Relaxed surfaces of Nb4N3 (P-31m)

Miller indices refer to the conventional cell with roughly a = 5.2 Å, c = 10.7 Å. A slab's termination, or an adsorbate's site, needn't be the most stable one. Unless it was free, the lattice is the bulk crystal's, which may come from another functional.

A (10-14) slab (45 N and 60 Nb atoms), relaxed in r2SCAN:
105
Lattice="5.1704 0 0 0 21.0236 0 0 0 26.6445" pbc="T T F"
Nb 1.759 0.806 7.595
Nb 4.419 6.165 7.763
N 4.964 8.127 7.903
N 2.514 2.752 8.024
N 2.607 13.743 8.096
Nb 4.444 20.628 8.229
Nb 1.772 4.63 8.354
Nb 0.821 9.853 8.376
Nb 3.444 15.454 8.448
N 2.716 17.39 8.495
N 0.042 11.897 8.722
N 0.091 1.449 8.863
Nb 1.77 19.236 8.911
Nb 4.284 3.375 8.998
Nb 0.891 13.76 9.035
Nb 3.311 8.674 9.064
N 2.598 0.219 9.432
N 0.038 5.38 9.465
N 2.495 10.597 9.603
Nb 3.467 12.584 9.664
Nb 4.305 18.044 9.673
Nb 0.807 7.419 9.79
Nb 1.767 2.194 9.976
N 0.03 19.993 10.168
N 2.631 4.156 10.274
N 5.153 9.413 10.279
Nb 1.703 16.683 10.317
Nb 3.493 6.068 10.624
Nb 4.318 0.91 10.731
Nb 0.81 11.415 10.707
N 5.111 13.382 10.91
N 2.598 18.702 10.926
N 2.601 8.085 11.008
Nb 4.302 15.332 11.144
Nb 0.889 4.891 11.384
Nb 1.731 20.69 11.426
Nb 3.407 10.128 11.475
N 5.139 17.363 11.612
N 2.611 1.624 11.889
N 0.015 6.87 11.871
Nb 1.667 14.085 11.965
Nb 4.357 19.404 12.139
Nb 3.433 3.605 12.225
Nb 0.892 8.828 12.285
N 2.557 16.076 12.331
N 0.022 0.35 12.615
N 2.59 5.599 12.673
Nb 4.285 12.859 12.774
Nb 1.678 18.062 12.872
Nb 0.908 2.295 13.045
Nb 3.436 7.629 13.025
N 2.585 9.58 13.322
N 5.153 14.857 13.271
N 0.018 4.302 13.374
Nb 1.734 11.53 13.619
Nb 4.262 16.864 13.6
Nb 3.493 1.097 13.772
Nb 0.885 6.3 13.87
N 2.58 13.56 13.972
N 5.149 18.809 14.03
N 2.614 3.083 14.313
Nb 4.279 10.331 14.36
Nb 1.737 15.554 14.42
Nb 0.813 20.779 14.506
Nb 3.503 5.074 14.679
N 5.156 12.289 14.773
N 2.559 17.535 14.755
N 0.031 1.796 15.033
Nb 1.764 9.031 15.169
Nb 3.439 19.492 15.218
Nb 4.281 14.268 15.261
Nb 0.868 3.827 15.5
N 2.57 11.074 15.636
N 2.572 0.457 15.718
N 0.059 5.777 15.735
Nb 4.361 7.744 15.937
Nb 0.852 18.249 15.914
Nb 1.677 13.091 16.02
Nb 3.467 2.476 16.327
N 0.018 9.746 16.366
N 2.54 15.004 16.37
N 5.14 20.189 16.477
Nb 3.403 16.965 16.668
Nb 4.363 11.74 16.855
Nb 0.866 1.115 16.972
Nb 1.703 6.575 16.98
N 2.676 8.562 17.041
N 5.133 13.779 17.18
N 2.572 18.94 17.213
Nb 4.28 5.399 17.609
Nb 1.859 10.485 17.581
Nb 0.887 15.784 17.646
Nb 3.401 20.947 17.733
N 5.079 17.71 17.782
N 5.129 7.262 17.922
N 2.455 1.769 18.149
Nb 1.727 3.705 18.196
Nb 4.35 9.306 18.268
Nb 3.398 14.529 18.29
Nb 0.726 19.555 18.415
N 2.563 5.417 18.549
N 2.656 16.407 18.62
N 0.206 11.032 18.741
Nb 0.751 12.994 18.882
Nb 3.411 18.353 19.05

A (10-10) slab (27 N and 36 Nb atoms), relaxed in r2SCAN:
63
Lattice="5.1704 0 0 0 11.009 0 0 0 26.8039" pbc="T T F"
N 0 5.504 7.495
Nb 1.497 1.374 7.596
N 0.072 2.727 7.627
Nb 1.584 4.268 7.582
Nb 3.587 6.741 7.582
N 5.098 8.282 7.627
Nb 3.674 9.635 7.596
N 2.585 0 8.847
Nb 4.267 1.306 8.937
N 2.558 2.799 8.888
Nb 4.291 4.169 8.889
Nb 0.879 6.84 8.889
N 2.612 8.21 8.888
Nb 0.903 9.703 8.937
Nb 1.753 1.298 10.387
N 0 5.504 10.417
Nb 3.417 9.711 10.387
N 5.142 2.688 10.454
Nb 1.664 4.15 10.46
Nb 3.506 6.859 10.46
N 0.028 8.321 10.454
Nb 4.332 1.291 11.926
N 2.592 2.687 11.912
Nb 4.279 4.152 11.873
N 2.585 5.504 11.9
Nb 0.891 6.857 11.873
N 2.579 8.322 11.912
Nb 0.838 9.718 11.926
N 0 0 13.402
Nb 1.691 1.289 13.402
N 0.001 2.808 13.402
Nb 1.774 4.153 13.402
Nb 3.396 6.856 13.402
N 5.17 8.201 13.402
Nb 3.479 9.72 13.402
Nb 4.332 1.291 14.878
N 2.592 2.687 14.892
Nb 4.279 4.152 14.931
N 2.585 5.504 14.904
Nb 0.891 6.857 14.931
N 2.579 8.322 14.892
Nb 0.838 9.718 14.878
Nb 1.664 4.15 16.344
Nb 3.506 6.859 16.344
Nb 1.753 1.298 16.417
N 5.142 2.688 16.35
N 0 5.504 16.387
N 0.028 8.321 16.35
Nb 3.417 9.711 16.417
Nb 4.267 1.306 17.867
N 2.558 2.799 17.916
Nb 4.291 4.169 17.915
Nb 0.879 6.84 17.915
N 2.612 8.21 17.916
Nb 0.903 9.703 17.867
N 2.585 0 17.957
Nb 1.497 1.374 19.208
N 0.072 2.727 19.177
Nb 1.584 4.268 19.222
Nb 3.587 6.741 19.222
N 5.098 8.282 19.177
Nb 3.674 9.635 19.208
N 0 5.504 19.309
